Relaxed structures: Hf5Al2N3

In Hf5Al2N3, every Al atom was replaced by Si, Ti, Cr or In. Each began in the structure of Hf5Al2N3, and the atoms and the lattice relaxed within its symmetry.

Hf5Al2N3 (R-3m), relaxed in N12 (VASP):
{"group": "R-3m", "cell": {"a": 3.148, "c": 50.569}, "sites": [["Al", "6c", 0, 0, 0.0962], ["Hf", "3a", 0, 0, 0], ["Hf", "6c", 0, 0, 0.1913], ["Hf", "6c", 0, 0, 0.2823], ["N", "3b", 0, 0, 0.5], ["N", "6c", 0, 0, 0.3587]]}

Hf5Al2N3 (R-3m), relaxed in HSE06 (our DFT code):
{"group": "R-3m", "cell": {"a": 3.177, "c": 50.833}, "sites": [["Al", "6c", 0, 0, 0.0963], ["Hf", "3a", 0, 0, 0], ["Hf", "6c", 0, 0, 0.1917], ["Hf", "6c", 0, 0, 0.2815], ["N", "3b", 0, 0, 0.5], ["N", "6c", 0, 0, 0.3584]]}

Hf5Si2N3 (R-3m), relaxed in PBEsol (our DFT code):
{"group": "R-3m", "cell": {"a": 3.163, "c": 47.983}, "sites": [["Hf", "3a", 0, 0, 0], ["Hf", "6c", 0, 0, 0.1933], ["Hf", "6c", 0, 0, 0.279], ["N", "3b", 0, 0, 0.5], ["N", "6c", 0, 0, 0.3602], ["Si", "6c", 0, 0, 0.0971]]}

Hf5Si2N3 (R-3m), relaxed in N12 (VASP):
{"group": "R-3m", "cell": {"a": 3.154, "c": 47.335}, "sites": [["Hf", "3a", 0, 0, 0], ["Hf", "6c", 0, 0, 0.1934], ["Hf", "6c", 0, 0, 0.2789], ["N", "3b", 0, 0, 0.5], ["N", "6c", 0, 0, 0.3604], ["Si", "6c", 0, 0, 0.0971]]}

Hf5Ti2N3 (R-3m), relaxed in PBEsol (our DFT code):
{"group": "R-3m", "cell": {"a": 3.142, "c": 52.376}, "sites": [["Hf", "3a", 0, 0, 0], ["Hf", "6c", 0, 0, 0.1916], ["Hf", "6c", 0, 0, 0.2829], ["N", "3b", 0, 0, 0.5], ["N", "6c", 0, 0, 0.3579], ["Ti", "6c", 0, 0, 0.0957]]}

Hf5Ti2N3 (R-3m), relaxed in N12 (VASP):
{"group": "R-3m", "cell": {"a": 3.129, "c": 52.315}, "sites": [["Hf", "3a", 0, 0, 0], ["Hf", "6c", 0, 0, 0.1914], ["Hf", "6c", 0, 0, 0.2833], ["N", "3b", 0, 0, 0.5], ["N", "6c", 0, 0, 0.3578], ["Ti", "6c", 0, 0, 0.0957]]}

Hf5Cr2N3 (R-3m), spin-polarized, relaxed in PBEsol (our DFT code):
{"group": "R-3m", "cell": {"a": 3.129, "c": 49.571}, "sites": [["Cr", "6c", 0, 0, 0.0965], ["Hf", "3a", 0, 0, 0], ["Hf", "6c", 0, 0, 0.1936], ["Hf", "6c", 0, 0, 0.2797], ["N", "3b", 0, 0, 0.5], ["N", "6c", 0, 0, 0.3596]]}

Hf5In2N3 (R-3m), relaxed in PBEsol (our DFT code):
{"group": "R-3m", "cell": {"a": 3.196, "c": 52.144}, "sites": [["Hf", "3a", 0, 0, 0], ["Hf", "6c", 0, 0, 0.1905], ["Hf", "6c", 0, 0, 0.284], ["In", "6c", 0, 0, 0.0959], ["N", "3b", 0, 0, 0.5], ["N", "6c", 0, 0, 0.3581]]}

Hf5In2N3 (R-3m), relaxed in N12 (VASP):
{"group": "R-3m", "cell": {"a": 3.184, "c": 52.039}, "sites": [["Hf", "3a", 0, 0, 0], ["Hf", "6c", 0, 0, 0.1903], ["Hf", "6c", 0, 0, 0.2846], ["In", "6c", 0, 0, 0.0957], ["N", "3b", 0, 0, 0.5], ["N", "6c", 0, 0, 0.3579]]}

Hf5In2N3 (R-3m), relaxed in HSE06 (our DFT code):
{"group": "R-3m", "cell": {"a": 3.211, "c": 52.693}, "sites": [["Hf", "3a", 0, 0, 0], ["Hf", "6c", 0, 0, 0.1904], ["Hf", "6c", 0, 0, 0.2839], ["In", "6c", 0, 0, 0.0959], ["N", "3b", 0, 0, 0.5], ["N", "6c", 0, 0, 0.3575]]}

Hf5Si2N3 (R-3m), held on the lattice of Hf5Al2N3, relaxed in r2SCAN (our DFT code):
{"group": "R-3m", "cell": {"a": 3.175, "c": 50.856}, "sites": [["Hf", "3a", 0, 0, 0], ["Hf", "6c", 0, 0, 0.1931], ["Hf", "6c", 0, 0, 0.2794], ["N", "3b", 0, 0, 0.5], ["N", "6c", 0, 0, 0.3591], ["Si", "6c", 0, 0, 0.0971]]}

Hf5Si2N3 (R-3m), held on the lattice of Hf5Al2N3, relaxed in PBEsol (our DFT code):
{"group": "R-3m", "cell": {"a": 3.162, "c": 50.543}, "sites": [["Hf", "3a", 0, 0, 0], ["Hf", "6c", 0, 0, 0.1929], ["Hf", "6c", 0, 0, 0.2798], ["N", "3b", 0, 0, 0.5], ["N", "6c", 0, 0, 0.3595], ["Si", "6c", 0, 0, 0.0969]]}

Hf5Si2N3 (R-3m), held on the lattice of Hf5Al2N3, relaxed in N12 (VASP):
{"group": "R-3m", "cell": {"a": 3.148, "c": 50.568}, "sites": [["Hf", "3a", 0, 0, 0], ["Hf", "6c", 0, 0, 0.1929], ["Hf", "6c", 0, 0, 0.2797], ["N", "3b", 0, 0, 0.5], ["N", "6c", 0, 0, 0.3596], ["Si", "6c", 0, 0, 0.097]]}
